Relaxed surfaces of Sc3Hf5N8 (R-3m)

Miller indices refer to the conventional cell with roughly a = 6.4 Å, c = 15.7 Å. A slab's termination, or an adsorbate's site, needn't be the most stable one. Unless it was free, the lattice is the bulk crystal's, which may come from another functional.

A (01-12) slab (10 Hf, 16 N and 6 Sc atoms), relaxed in RPBE with the first 16 atoms held:
32
Lattice="6.4475 0 0 0 6.4507 0 0 0 21.8634" pbc="T T F"
N 3.224 0.047 6.248
N 0 3.182 6.231
N 0 0.044 6.26
N 3.224 3.195 6.26
Hf 1.606 1.624 6.385
Hf 4.841 1.624 6.385
Sc 1.609 4.841 6.355
Sc 4.838 4.841 6.355
Hf 0 0.006 8.545
Hf 3.224 0.006 8.545
N 1.618 1.613 8.536
N 4.83 1.613 8.536
Sc 0 3.232 8.545
Hf 3.224 3.232 8.545
N 1.618 4.851 8.553
N 4.83 4.851 8.553
Sc 1.629 1.606 10.772
Sc 4.818 1.606 10.772
Hf 1.628 4.865 10.769
Hf 4.819 4.865 10.769
N 0 0.008 10.882
N 3.224 0.004 10.858
N 0 3.247 10.894
N 3.224 3.237 10.882
Hf 0 0.02 12.977
Sc 3.224 0.017 13.016
Hf 0 3.228 12.98
Hf 3.224 3.228 12.977
N 1.592 1.644 13.138
N 4.856 1.644 13.138
N 1.595 4.831 13.125
N 4.853 4.831 13.125

A (01-12) slab (10 Hf, 16 N and 6 Sc atoms), relaxed in RPBE with the first 16 atoms held:
32
Lattice="6.4475 0 0 0 6.4507 0 0 0 21.8634" pbc="T T F"
N 1.592 1.64 6.218
N 4.856 1.64 6.218
N 1.596 4.83 6.221
N 4.851 4.83 6.221
Hf 0 0.014 6.395
Sc 3.224 0.012 6.353
Hf 0 3.226 6.385
Hf 3.224 3.229 6.395
Sc 1.612 1.621 8.539
Sc 4.836 1.621 8.539
N 3.224 3.245 8.538
N 0 3.254 8.524
Hf 1.612 4.846 8.539
Hf 4.836 4.846 8.539
N 0 6.446 8.539
N 3.224 6.438 8.553
Sc 0 3.258 10.768
Hf 3.224 3.265 10.757
Hf 0 6.42 10.758
Hf 3.224 6.426 10.764
N 1.615 1.615 10.891
N 4.833 1.615 10.891
N 1.611 4.842 10.867
N 4.837 4.842 10.867
Hf 1.606 1.622 12.983
Hf 4.841 1.622 12.983
Sc 1.608 4.837 13.019
Sc 4.839 4.837 13.019
N 0 0.043 13.088
N 3.224 0.045 13.101
N 0 3.179 13.127
N 3.224 3.19 13.088

A (01-12) slab with H added as an adsorbate (1 H, 10 Hf, 16 N and 6 Sc atoms), relaxed in RPBE with the first 16 atoms held:
33
Lattice="6.4475 0 0 0 6.4507 0 0 0 21.8634" pbc="T T F"
N 3.224 0.047 6.248
N 0 3.182 6.231
N 0 0.044 6.26
N 3.224 3.195 6.26
Hf 1.606 1.624 6.385
Hf 4.841 1.624 6.385
Sc 1.609 4.841 6.355
Sc 4.838 4.841 6.355
Hf 0 0.006 8.545
Hf 3.224 0.006 8.545
N 1.618 1.613 8.536
N 4.83 1.613 8.536
Sc 0 3.232 8.545
Hf 3.224 3.232 8.545
N 1.618 4.851 8.553
N 4.83 4.851 8.553
Sc 1.602 1.586 10.792
Sc 4.845 1.586 10.792
Hf 1.604 4.888 10.785
Hf 4.843 4.888 10.785
N 0 0.002 10.872
N 3.224 0 10.881
N 3.223 3.244 10.886
N -0.001 3.253 10.909
Hf 3.223 3.22 12.969
Hf 6.446 3.235 13.004
Sc 3.225 0.013 13.055
N 1.6 1.657 13.107
N 4.847 1.657 13.107
N 1.606 4.819 13.082
N 4.841 4.819 13.083
Hf 0 0.031 13.236
H 0.006 6.421 15.149

A (01-12) slab with H added as an adsorbate (1 H, 10 Hf, 16 N and 6 Sc atoms), relaxed in RPBE with the first 16 atoms held:
33
Lattice="6.4475 0 0 0 6.4507 0 0 0 21.8634" pbc="T T F"
N 1.592 1.64 6.218
N 4.856 1.64 6.218
N 1.596 4.83 6.221
N 4.851 4.83 6.221
Hf 0 0.014 6.395
Sc 3.224 0.012 6.353
Hf 0 3.226 6.385
Hf 3.224 3.229 6.395
Sc 1.612 1.621 8.539
Sc 4.836 1.621 8.539
N 3.224 3.245 8.538
N 0 3.254 8.524
Hf 1.612 4.846 8.539
Hf 4.836 4.846 8.539
N 0 6.446 8.539
N 3.224 6.438 8.553
Hf 3.249 0.003 10.788
Hf 6.422 0.001 10.779
Hf 3.252 3.236 10.779
Sc 6.424 3.232 10.793
N 1.618 1.614 10.901
N 4.83 1.611 10.853
N 1.618 4.848 10.866
N 4.835 4.846 10.886
Hf 1.608 1.624 13.002
Sc 1.607 4.837 13.013
N 0.009 0.04 13.057
N 3.212 0.038 13.055
N 0.011 3.189 13.089
N 3.219 3.197 13.057
Sc 4.84 4.841 13.051
Hf 4.847 1.627 13.264
H 4.805 1.583 15.174
